Relaxed structures from a DFT study of these cases:
- an O vacancy with added NH near the interface of amorphous Al2O3 on amorphous InGaZnO4
- an O vacancy near the interface of amorphous Al2O3 on amorphous InGaZnO4

They can include metastable forms and reference structures, such as a clean host or a free molecule. Learned potentials proposed many of the starting structures, and made any amorphous part.

A periodic cell (Al52Ga20HIn20NO157Zn20, charge +2), relaxed in r2SCAN:
271
Lattice="11 0 0 0 11 0 0 0 25.6374" pbc="T T T"
O 7.578 9.476 0.239
O 0.294 9.93 0.24
Ga 8.289 3.687 0.313
In 2.575 3.952 0.497
Zn 6.908 0.244 0.61
O 5.699 7.196 0.627
Zn 3.542 0.564 0.674
Ga 5.71 5.313 1.035
O 9.024 5.27 1.004
In 9.436 9.079 1.001
In 10.98 6.143 1.126
In 3.6 7.52 1.07
O 1.419 7.726 1.13
O 5.906 3.207 1.2
O 3.864 5.375 1.364
Zn 10.926 2.93 1.646
O 3.349 9.852 1.612
O 0.418 1.008 1.74
O 3.117 2.22 1.663
O 9.023 2.634 1.692
Zn 1.478 9.645 1.822
O 0.932 4.483 2.174
O 5.864 0.268 2.336
O 9.653 7.517 2.475
O 8.862 10.521 2.505
Ga 5.78 2.097 2.595
O 6.43 5.619 2.802
Zn 8.45 5.779 2.809
Ga 10.408 0.33 3.077
O 4.332 7.748 3.083
Ga 2.832 2.069 3.453
O 0.414 9.743 3.471
In 4.234 9.928 3.509
Zn 8.796 2.835 3.599
O 1.057 6.743 3.709
Zn 4.945 4.761 3.833
O 4.594 2.722 3.9
Ga 10.729 7.99 3.908
O 7.089 1.983 3.955
Ga 1.33 4.898 3.963
In 7.412 10.853 3.99
O 2.916 0.436 4.245
O 9.319 4.576 4.181
Zn 2.885 7.145 4.24
In 6.048 7.386 4.263
O 1.592 3.03 4.362
O 10.063 1.423 4.516
O 3.196 5.215 4.543
O 5.968 9.501 4.577
O 7.952 7.063 4.955
Zn 1.562 10.233 5.021
O 2.919 8.879 5.067
O 6.172 4.408 5.381
Ga 5.754 2.608 5.506
Zn 0.188 3.002 5.706
O 10.611 8.251 5.702
In 8.267 5.158 5.835
O 8.399 10.246 5.778
O 0.861 4.988 5.895
O 5.024 6.904 6.067
In 2.817 4.197 6.431
In 9.766 0.601 6.545
O 6.85 1.527 6.494
O 4.211 2.509 6.644
In 8.7 8.268 6.608
Zn 0.311 6.648 6.688
O 0.803 10.846 6.698
In 3.875 8.394 6.855
Zn 2.825 1.084 7.015
O 9.792 2.694 7.023
O 4.276 10.502 7.137
O 1.552 2.666 7.265
Zn 5.623 5.542 7.335
O 9.445 6.354 7.364
O 1.745 7.804 7.545
In 6.563 10.721 7.458
O 7.386 4.614 7.625
O 7.058 8.732 7.791
Ga 0.834 9.414 7.883
In 7.884 2.63 8.08
O 3.996 4.669 8.107
O 8.474 0.528 8.322
O 10.132 9.134 8.592
Ga 4.418 2.844 8.655
In 0.145 3.088 8.819
O 3.401 1.22 9.043
Zn 8.4 5.6 8.95
O 4.212 8.427 8.959
Ga 3.966 10.342 9.024
O 6.138 2.375 9.133
O 5.95 6.179 9.27
O 2.032 9.877 9.272
O 0.053 1.134 9.494
Zn 2.298 7.781 9.52
O 9.166 3.713 9.555
O 5.778 10.47 9.598
In 6.288 8.229 9.665
In 9.508 10.959 10.037
Zn 1.769 0.608 10.12
Ga 9.982 7.943 10.068
Ga 4.63 5.358 10.248
O 8.333 7.099 10.198
O 1.286 3.971 10.319
O 0.532 7.052 10.283
O 4.218 3.565 10.451
Zn 5.967 1.177 10.584
O 3.184 6.53 10.704
O 7.965 1.063 11.097
O 9.813 9.358 11.303
Ga 2.66 3.145 11.351
In 8.724 3.054 11.478
In 1.326 5.678 11.635
O 2.247 1.421 11.755
Zn 7.427 6.378 11.925
O 5.889 8.551 11.913
O 3.326 9.331 11.903
H 8.035 0.836 12.045
O 5.402 5.959 11.954
Ga 4.246 7.56 11.952
O 5.113 1.204 12.274
O 8.094 4.688 12.453
O 10.431 2.804 12.552
Zn 4.849 10.342 12.553
O 2.69 4.407 12.663
N 10.242 1.275 12.794
Ga 1.088 1.092 13.148
Ga 9.799 8.815 13.064
O 8.248 7.747 13.171
O 0.528 8.026 13.32
Zn 4.332 4.991 13.421
O 0.189 5.371 13.414
Ga 2.241 8.947 13.381
O 3.29 7.232 13.469
O 7.677 2.191 13.595
Ga 5.822 2.075 13.692
Ga 6.671 8.447 13.78
O 5.823 3.882 14.011
O 1.506 10.56 13.987
Al 10.97 3.764 14.127
Al 7.711 4.049 14.071
O 6.206 10.192 14.074
O 1.163 2.476 14.315
Al 0.492 6.694 14.543
O 9.536 9.9 14.494
In 9.28 1.095 14.775
O 9.338 3.616 14.909
O 7.477 5.547 15.056
O 3.115 9.114 15.116
O 5.75 7.581 15.21
Al 3.615 7.411 15.33
O 5.31 1.457 15.389
O 4.138 5.656 15.395
O 1.905 6.617 15.538
O 10.139 7.143 15.544
Al 1.978 10.322 15.75
Al 6.159 10.928 15.685
Al 5.844 5.658 15.842
O 3.083 3.359 15.877
Al 9.851 8.919 15.949
O 0.621 4.218 15.97
Al 1.433 2.462 16.096
Al 2.438 4.984 16.072
Al 8.582 6.464 16.135
O 7.823 0.302 16.182
O 2.262 0.932 16.312
O 8.211 8.27 16.35
O 0.443 9.583 16.405
O 10.574 1.834 16.498
Al 4.601 2.743 16.465
Al 9.798 3.505 16.714
O 5.764 4.077 16.808
O 5.509 9.722 16.79
Al 6.541 8.229 16.928
O 8.925 5.082 17.219
O 8.08 2.737 17.282
O 6.714 6.401 17.34
O 3.908 7.595 17.281
Al 7.294 4.242 17.664
O 2.705 10.08 17.667
Al 7.903 1.078 17.788
O 2.459 5.188 17.834
Al 4.176 9.24 17.849
O 4.294 1.887 17.952
O 1.552 2.559 18.055
Al 0.946 9.524 18.131
Al 2.627 1.005 18.16
Al 2.725 6.821 18.379
O 10.328 3.475 18.516
O 6.479 0.479 18.644
Al 10.894 1.745 18.628
O 1.369 7.888 18.584
Al 1.154 4.261 18.695
O 6.749 8.483 18.711
O 10.212 9.057 18.671
O 0.893 0.18 18.827
O 9.334 0.758 18.754
O 0.119 5.703 18.949
Al 9.457 5.008 19.243
Al 7.209 6.77 19.152
O 8.941 6.796 19.331
Al 10.691 7.399 19.323
O 7.467 4.703 19.352
Al 5.109 1.463 19.492
O 4.544 9.295 19.63
Al 9.471 10.274 19.699
Al 6.376 9.934 19.806
O 3.332 0.823 19.897
O 3.47 6.691 19.969
O 5.953 6.36 20.34
O 0.461 1.901 20.438
O 1.907 4.207 20.368
O 5.978 2.767 20.457
O 7.98 10.158 20.534
Al 0.974 0.187 20.726
Al 6.153 4.594 20.792
Al 4.852 7.728 20.752
O 2.033 9.72 20.844
O 5.567 0.311 20.894
O 9.766 4.678 20.971
Al 3.736 10.399 20.965
Al 2.961 5.442 21.096
O 0.086 7.443 21.053
O 10.432 10.391 21.12
Al 1.309 2.963 21.494
O 6.207 8.742 21.468
O 4.399 4.555 21.659
Al 6.598 1.632 21.814
Al 0.067 5.742 21.839
Al 1.65 8.15 21.785
O 3.619 8.263 21.998
O 8.26 2.316 22.237
O 1.84 6.269 22.176
Al 7.591 9.591 22.156
O 7.186 4.834 22.306
Al 8.857 4.153 22.398
O 1.009 0.474 22.541
O 2.712 2.441 22.512
O 0.465 3.96 22.647
O 3.859 10.906 22.769
Al 4.156 3.351 22.931
Al 10.614 10.241 22.89
O 7.004 0.092 23.025
O 9.066 9.06 23.011
O 5.613 2.362 23.139
O 9.813 5.894 23.137
Al 2.478 0.847 23.312
O 0.782 8.864 23.283
O 5.04 6.456 23.589
Al 4.164 7.929 23.624
Al 6.584 5.753 23.7
Al 5.35 10.843 23.731
Al 9.3 7.436 23.759
Al 8.7 1.693 23.852
O 10.003 0.523 24.202
O 9.307 3.504 24.196
O 7.599 7.147 24.202
O 5.384 9.137 24.241
Al 0.084 3.961 24.331
O 4.076 3.48 24.703
O 2.858 8.072 24.77
O 2.145 0.572 24.978
Al 5.721 2.65 25.028
Al 1.074 8.406 25.006
O 6.679 4.588 25.088
O 5.193 0.813 25.234
O 7.512 1.939 25.18
O 1.033 5.16 25.196
O 10.3 7.663 25.219
Al 6.573 8.223 25.182
O 0.555 2.609 25.372
Al 0.44 0.775 25.504

A periodic cell (Al52Ga20HIn20NO157Zn20, charge +3, net moment 1 μB), relaxed in r2SCAN:
271
Lattice="11 0 0 0 11 0 0 0 25.6374" pbc="T T T"
Ga 8.308 3.718 0.027
O 7.601 9.423 0.195
O 0.272 9.885 0.254
In 2.644 3.992 0.531
Zn 3.523 0.53 0.728
O 5.763 7.194 0.676
Zn 6.649 10.867 0.912
O 9.058 5.202 1.059
Ga 5.735 5.303 1.079
In 3.644 7.561 1.117
O 1.44 7.709 1.135
In 9.431 9.062 1.069
O 5.837 3.212 1.171
In 0.054 6.126 1.158
O 3.888 5.421 1.381
O 2.987 2.204 1.643
Zn 0.062 2.887 1.578
O 9.091 3.011 1.596
O 3.333 9.784 1.637
O 0.243 0.97 1.659
Zn 1.466 9.611 1.85
O 0.941 4.465 2.194
O 5.495 0.34 2.306
O 9.677 7.467 2.489
Ga 5.769 2.12 2.58
O 8.727 10.491 2.589
O 6.442 5.608 2.848
Zn 8.433 5.828 2.865
Ga 10.329 0.275 3.068
O 4.385 7.773 3.144
Ga 2.857 2.034 3.456
Zn 8.805 2.902 3.543
O 0.372 9.71 3.477
In 4.296 9.948 3.561
O 1.099 6.714 3.697
O 7.123 1.993 3.839
O 4.592 2.725 3.891
Zn 4.968 4.788 3.931
Ga 1.294 4.862 4.009
Ga 10.744 7.927 3.957
O 2.876 0.382 4.214
O 9.287 4.623 4.178
O 9.974 1.506 4.347
Zn 2.922 7.133 4.305
In 6.128 7.489 4.288
O 1.618 2.988 4.366
In 7.657 0.034 4.521
O 6.135 9.599 4.529
O 3.184 5.197 4.577
O 8.01 7.1 4.991
Zn 1.562 10.139 5.01
O 3.004 8.856 5.164
O 6.178 4.3 5.43
Ga 5.75 2.495 5.498
Zn 0.124 2.615 5.597
In 8.237 5.166 5.847
O 10.72 8.124 5.752
O 0.783 4.84 5.898
O 8.893 10.244 5.978
O 5.147 6.874 6.079
O 6.894 1.256 6.309
In 2.744 4.014 6.346
O 4.181 2.322 6.56
Zn 0.304 6.493 6.699
In 8.756 8.28 6.707
O 1.018 10.683 6.792
In 3.993 8.316 6.945
Zn 2.813 0.865 7.032
O 9.811 2.404 7.067
O 1.522 2.456 7.142
Zn 5.591 5.406 7.312
In 9.987 0.282 7.398
O 9.4 6.315 7.362
O 4.296 10.402 7.351
O 7.39 4.506 7.639
O 1.863 7.549 7.573
Ga 0.964 9.142 7.83
O 7.061 8.864 7.874
In 6.41 10.876 7.867
O 3.958 4.518 7.996
In 7.943 2.563 8.07
Ga 4.337 2.723 8.52
O 10.209 9.015 8.455
In 0.227 3.049 8.694
O 8.336 0.509 8.766
O 6.037 1.993 8.768
Zn 8.374 5.605 8.93
O 3.298 1.161 9.06
O 4.246 8.304 9.065
O 5.962 6.07 9.25
O 1.996 9.703 9.335
Ga 3.883 10.2 9.255
O 10.89 1.015 9.355
O 9.305 3.8 9.405
Zn 2.271 7.554 9.558
In 6.323 8.139 9.682
Zn 1.622 0.5 9.992
O 1.557 3.921 10.002
O 5.617 10.466 9.976
Ga 9.976 7.998 10.06
O 8.323 7.1 10.203
Ga 4.679 5.272 10.296
O 0.451 6.96 10.333
O 4.429 3.416 10.378
Zn 5.862 1.494 10.616
In 9.357 0.323 10.67
O 3.172 6.365 10.745
O 7.793 1.744 11.248
Ga 2.771 3.028 11.178
O 9.714 9.37 11.305
In 9.121 3.442 11.409
O 2.12 1.385 11.59
In 1.194 5.394 11.581
O 3.414 9.3 11.799
Ga 4.221 7.488 11.947
O 5.382 5.896 11.985
Zn 7.412 6.441 11.981
O 5.941 8.418 11.963
O 10.917 3.519 12.245
O 5.031 1.238 12.303
H 7.717 1.725 12.27
Zn 5.049 10.312 12.269
O 8.008 4.707 12.471
N 10.108 0.928 12.649
O 2.723 4.225 12.557
Ga 0.968 1.204 12.991
Ga 9.793 8.889 13.101
O 8.286 7.748 13.273
Ga 2.31 9.077 13.289
Zn 4.256 4.934 13.421
O 0.554 8.251 13.361
O 0.382 5.585 13.54
O 3.256 7.291 13.481
Ga 5.732 2.054 13.741
O 7.61 2.141 13.754
Ga 6.679 8.462 13.816
O 1.59 10.719 13.859
Al 0.017 3.927 14.047
O 5.771 3.864 14.04
Al 7.657 4.024 14.067
O 6.234 10.211 14.052
O 0.924 2.419 14.325
Al 0.599 6.944 14.57
O 9.486 9.965 14.555
In 9.262 1.129 14.757
O 9.365 3.66 14.805
O 7.441 5.536 15.065
O 3.111 9.198 15.087
O 5.72 7.587 15.228
Al 3.611 7.48 15.309
O 5.25 1.441 15.427
O 4.082 5.683 15.379
O 10.192 7.263 15.559
Al 1.951 10.424 15.601
O 1.924 6.741 15.66
Al 6.17 10.94 15.665
O 3.022 3.403 15.846
Al 5.791 5.68 15.821
O 0.603 4.258 15.941
Al 8.638 6.508 15.987
Al 9.818 9.001 16.027
Al 1.381 2.494 16.07
Al 2.368 5.039 16.07
O 7.813 0.36 16.212
O 2.23 0.972 16.305
O 8.169 8.256 16.317
O 0.462 9.679 16.325
Al 4.561 2.787 16.427
O 10.534 1.899 16.548
Al 9.822 3.617 16.649
O 5.729 4.102 16.795
O 5.537 9.746 16.799
Al 6.515 8.212 16.926
O 8.967 5.197 17.157
O 8.101 2.863 17.267
O 3.913 7.659 17.274
O 6.639 6.383 17.377
Al 7.291 4.388 17.588
O 2.712 10.133 17.723
Al 7.888 1.198 17.769
Al 4.185 9.302 17.835
O 4.263 1.942 17.921
O 2.297 5.248 17.851
Al 0.955 9.569 18.028
Al 2.62 1.039 18.127
O 1.54 2.581 18.053
Al 2.694 6.883 18.31
O 1.251 7.865 18.441
O 10.394 3.642 18.495
O 10.125 9.115 18.494
Al 10.881 1.803 18.573
O 6.481 0.56 18.655
O 6.776 8.499 18.711
O 0.846 0.188 18.805
O 9.303 0.872 18.776
Al 1.173 4.242 18.803
Al 7.208 6.782 19.138
O 7.462 4.757 19.323
O 8.967 6.789 19.349
Al 10.644 7.484 19.269
Al 5.094 1.537 19.434
Al 9.396 4.974 19.372
O 0.161 5.727 19.644
O 4.577 9.366 19.627
Al 9.478 10.336 19.62
Al 6.402 9.976 19.77
O 3.342 0.916 19.884
O 3.497 6.734 19.873
O 0.474 1.924 20.409
O 5.925 2.843 20.43
O 2.06 4.11 20.367
O 5.97 6.409 20.369
O 8.009 10.18 20.514
Al 1.013 0.21 20.675
Al 4.846 7.775 20.721
Al 6.105 4.652 20.785
O 5.58 0.373 20.898
O 0.117 8.042 20.916
O 2.151 9.812 20.87
Al 3.809 10.53 20.939
O 9.614 4.371 21.022
Al 2.954 5.504 21.019
O 10.494 10.33 21.037
Al 1.414 2.887 21.495
O 6.189 8.797 21.46
Al 0.042 5.49 21.624
O 4.363 4.63 21.699
Al 6.496 1.709 21.751
Al 1.734 8.272 21.804
O 1.655 6.396 21.856
O 3.62 8.14 22.023
Al 7.619 9.546 22.115
O 8.178 2.136 22.279
O 7.126 4.743 22.302
Al 8.693 3.877 22.388
O 0.997 0.511 22.508
O 2.776 2.378 22.532
O 0.611 3.985 22.588
O 9.979 6.194 22.787
Al 10.639 10.225 22.849
O 3.887 10.868 22.778
Al 4.156 3.378 22.952
O 9.101 9.084 22.952
O 5.585 2.333 23.138
O 7.056 10.997 23.128
Al 2.481 0.794 23.33
O 0.837 8.914 23.304
Al 6.634 5.736 23.689
O 5.098 6.446 23.663
Al 9.382 7.475 23.695
Al 4.176 7.88 23.656
Al 8.366 1.16 23.793
Al 5.35 10.781 23.774
O 9.931 0.401 24.146
O 9.333 3.851 24.078
O 7.674 7.124 24.145
Al 0.124 3.943 24.26
O 5.39 9.086 24.265
O 4.097 3.475 24.716
O 2.859 8.017 24.776
O 2.121 0.514 24.988
Al 1.078 8.386 25.025
O 7.535 2.005 25.109
Al 5.712 2.578 25.057
O 6.713 4.64 25.107
Al 6.608 8.141 25.144
O 1.064 5.094 25.205
O 10.303 7.619 25.226
O 5.216 0.756 25.255
O 0.429 2.53 25.255
Al 0.379 0.719 25.455

A periodic cell (Al52Ga20HIn20NO157Zn20, charge +4), relaxed in r2SCAN:
271
Lattice="11 0 0 0 11 0 0 0 25.6374" pbc="T T T"
O 7.54 9.466 0.243
O 0.261 9.92 0.225
Ga 8.271 3.677 0.298
In 2.554 3.941 0.519
Zn 6.884 0.241 0.595
O 5.643 7.189 0.606
Zn 3.521 0.57 0.682
Ga 5.693 5.309 1.012
O 9 5.266 0.977
In 9.406 9.066 0.976
In 10.955 6.132 1.108
In 3.561 7.496 1.092
O 1.394 7.724 1.141
O 5.896 3.216 1.19
O 3.853 5.351 1.409
Zn 10.925 2.932 1.645
O 0.41 1.003 1.727
O 3.111 2.201 1.713
O 9.022 2.627 1.673
O 3.294 9.923 1.709
Zn 1.433 9.648 1.805
O 0.922 4.498 2.174
O 5.836 0.28 2.335
O 9.647 7.516 2.46
O 8.839 10.509 2.482
Ga 5.75 2.108 2.578
O 6.42 5.649 2.772
Zn 8.433 5.789 2.774
Ga 10.374 0.336 3.041
O 4.288 7.768 3.094
Ga 2.843 2.078 3.504
O 0.394 9.762 3.475
Zn 8.792 2.86 3.57
In 4.178 9.95 3.581
Zn 4.912 4.788 3.777
O 1.042 6.752 3.757
O 7.08 2.002 3.933
O 4.6 2.754 3.905
Ga 10.712 8 3.892
In 7.368 10.852 3.924
Ga 1.318 4.909 3.969
O 9.34 4.599 4.142
In 6.034 7.394 4.22
O 1.564 3.046 4.337
Zn 2.865 7.163 4.272
O 2.941 0.538 4.53
O 10.041 1.436 4.474
O 3.188 5.229 4.562
O 5.94 9.509 4.577
O 7.949 7.098 4.907
Zn 1.484 10.228 5.047
O 2.881 8.909 5.102
O 6.204 4.485 5.323
Ga 5.846 2.679 5.454
Zn 0.248 2.986 5.716
O 10.614 8.288 5.695
In 8.293 5.197 5.786
O 8.321 10.262 5.752
O 0.882 4.99 5.941
O 5.03 6.942 6.052
In 9.718 0.619 6.445
O 6.904 1.595 6.492
In 2.854 4.257 6.467
In 8.684 8.277 6.546
O 4.325 2.616 6.634
Zn 3.064 1.095 6.705
Zn 0.32 6.673 6.669
O 0.691 10.84 6.707
In 3.887 8.411 6.865
O 9.858 2.687 7.018
O 4.391 10.514 7.099
O 1.647 2.643 7.257
Zn 5.67 5.574 7.272
O 9.445 6.399 7.328
In 6.62 10.73 7.372
O 7.413 4.648 7.581
O 1.759 7.806 7.573
O 7.125 8.762 7.814
Ga 0.846 9.412 7.862
In 7.943 2.685 8.043
O 4.071 4.725 8.135
O 8.507 0.567 8.284
Ga 4.519 2.865 8.622
In 0.207 3.149 8.748
O 10.186 9.157 8.683
O 3.491 1.263 8.95
Zn 8.376 5.707 8.9
O 4.24 8.486 8.967
Ga 4.035 10.409 8.988
O 6.242 2.449 9.166
O 6.049 6.239 9.246
O 2.071 9.966 9.204
O 9.26 3.846 9.465
Zn 2.349 7.863 9.558
O 5.846 10.504 9.601
In 6.327 8.286 9.671
Zn 1.784 0.771 9.834
O 10.981 1.36 9.855
In 9.538 10.912 9.919
Ga 4.699 5.39 10.153
Ga 10.039 7.974 10.166
O 1.3 4.057 10.303
O 8.402 7.118 10.257
O 4.304 3.599 10.429
O 0.628 7.168 10.411
Zn 6.109 1.204 10.566
O 3.256 6.529 10.677
O 8.18 1.145 11.174
Ga 2.713 3.248 11.234
In 8.931 3.134 11.334
O 9.828 9.442 11.365
O 2.452 1.46 11.561
In 1.425 5.744 11.695
O 5.455 5.925 11.948
Zn 7.482 6.342 11.935
O 5.926 8.521 11.937
O 3.365 9.315 11.911
Ga 4.295 7.516 11.963
H 8.062 1 12.14
O 5.266 1.131 12.258
O 8.177 4.619 12.441
Zn 4.956 10.28 12.488
O 10.525 2.91 12.662
O 2.694 4.341 12.696
Ga 1.543 0.987 12.975
Ga 9.786 8.849 13.106
O 8.281 7.726 13.213
N 10.787 1.722 13.369
Zn 4.417 4.876 13.353
O 0.216 5.486 13.443
O 3.245 7.183 13.43
O 0.519 8.111 13.397
Ga 2.279 8.905 13.366
Ga 5.932 1.943 13.721
O 7.81 2.042 13.696
Ga 6.695 8.405 13.828
O 5.903 3.757 13.931
O 1.539 10.556 13.964
Al 7.737 4.01 14.056
O 6.237 10.151 14.116
O 0.945 2.337 14.224
Al 10.932 3.962 14.23
Al 0.505 6.789 14.604
O 9.52 9.935 14.552
In 9.232 1.025 14.95
O 9.329 3.694 14.955
O 7.437 5.526 15.023
O 3.104 9.074 15.102
O 5.695 7.537 15.208
O 4.13 5.583 15.325
Al 3.625 7.369 15.316
O 5.303 1.395 15.399
O 1.924 6.602 15.565
O 10.127 7.138 15.611
Al 6.135 10.864 15.735
O 3.024 3.266 15.789
Al 5.818 5.633 15.836
Al 1.982 10.271 15.775
O 0.69 4.183 15.886
Al 2.467 4.942 16.03
Al 9.804 8.908 16.028
Al 8.547 6.429 16.123
Al 1.355 2.432 16.179
O 7.786 0.221 16.29
O 2.184 0.907 16.295
O 8.14 8.233 16.311
Al 4.554 2.683 16.445
O 0.429 9.566 16.391
O 10.524 1.849 16.475
Al 9.654 3.451 16.772
O 5.708 4.035 16.775
O 5.459 9.664 16.806
Al 6.49 8.179 16.952
O 8.859 5.048 17.225
O 7.998 2.701 17.294
O 6.67 6.348 17.342
O 3.892 7.545 17.275
O 2.68 10.056 17.643
Al 7.21 4.232 17.682
O 2.451 5.131 17.802
Al 7.832 1.051 17.866
O 4.232 1.857 17.947
Al 4.137 9.189 17.872
O 1.499 2.537 18.06
Al 0.919 9.502 18.128
Al 2.585 0.966 18.175
Al 2.692 6.774 18.363
O 10.273 3.439 18.517
O 1.337 7.858 18.551
O 10.162 9.035 18.612
O 6.401 0.444 18.662
Al 10.854 1.73 18.721
Al 1.138 4.25 18.703
O 6.72 8.444 18.718
O 0.862 0.162 18.822
O 9.301 0.745 18.777
O 0.081 5.672 18.894
Al 7.176 6.739 19.177
Al 9.416 4.989 19.25
O 8.912 6.773 19.319
Al 10.663 7.366 19.296
O 7.428 4.68 19.364
Al 5.045 1.433 19.512
O 4.505 9.258 19.636
Al 9.437 10.233 19.699
Al 6.329 9.893 19.83
O 3.282 0.786 19.903
O 3.423 6.665 19.963
O 5.907 6.328 20.343
O 1.873 4.189 20.366
O 0.439 1.875 20.464
O 5.935 2.739 20.451
O 7.945 10.138 20.53
Al 0.959 0.151 20.739
Al 6.105 4.565 20.809
Al 4.813 7.695 20.766
O 2 9.682 20.822
O 5.516 0.281 20.908
O 9.747 4.658 20.965
O 0.065 7.411 21.02
Al 3.703 10.357 20.988
Al 2.927 5.425 21.106
O 10.413 10.351 21.106
Al 1.285 2.951 21.512
O 6.181 8.717 21.457
O 4.358 4.528 21.663
Al 6.563 1.612 21.821
Al 0.038 5.728 21.848
Al 1.617 8.125 21.779
O 3.587 8.259 21.999
O 8.226 2.304 22.231
O 1.809 6.256 22.182
Al 7.557 9.575 22.163
O 7.156 4.821 22.299
Al 8.826 4.143 22.398
O 0.987 0.436 22.543
O 2.679 2.422 22.522
O 0.442 3.958 22.647
O 3.821 10.885 22.779
Al 4.118 3.337 22.948
Al 10.583 10.216 22.889
O 6.971 0.08 23.021
O 9.037 9.048 23.008
O 5.577 2.35 23.14
O 9.772 5.883 23.125
Al 2.448 0.828 23.323
O 0.752 8.835 23.273
O 5.006 6.449 23.557
Al 4.133 7.924 23.631
Al 6.552 5.75 23.687
Al 5.317 10.837 23.735
Al 8.68 1.685 23.845
Al 9.266 7.423 23.759
O 9.98 0.514 24.192
O 9.29 3.492 24.187
O 7.564 7.142 24.2
O 5.358 9.13 24.231
Al 0.068 3.952 24.334
O 4.046 3.47 24.719
O 2.838 8.077 24.79
O 2.123 0.557 24.989
Al 5.702 2.647 25.023
Al 1.049 8.395 25
O 6.652 4.583 25.07
O 5.167 0.809 25.238
O 7.489 1.933 25.171
O 1.022 5.153 25.192
O 10.279 7.647 25.21
Al 6.538 8.218 25.18
O 0.548 2.603 25.369
Al 0.415 0.768 25.496
